Relaxed crystal structures

In2O3 (R-3c), relaxed in PBE:
{"group": "R-3c", "cell": {"a": 5.575, "c": 14.758}, "sites": [["In", "12c", 0, 0, 0.1428], ["O", "18e", 0.2966, 0, 0.25]]}

InAlO3 (C2/m), relaxed in PBE:
{"group": "C2/m", "cell": {"a": 13.029, "b": 3.194, "c": 5.975, "beta": 101.18}, "sites": [["Al", "4i", 0.0886, 0, 0.791], ["In", "4i", 0.3484, 0, 0.6886], ["O", "4i", 0.1528, 0, 0.0799], ["O", "4i", 0.4785, 0, 0.2523], ["O", "4i", 0.83, 0, 0.423]]}

BeIn2O4 (Fd-3m), relaxed in PBE:
{"group": "Fd-3m", "origin": 2, "cell": {"a": 8.639}, "sites": [["Be", "8a", 0.125, 0.125, 0.125], ["In", "16d", 0.5, 0.5, 0.5], ["O", "32e", 0.2446, 0.2446, 0.2446]]}
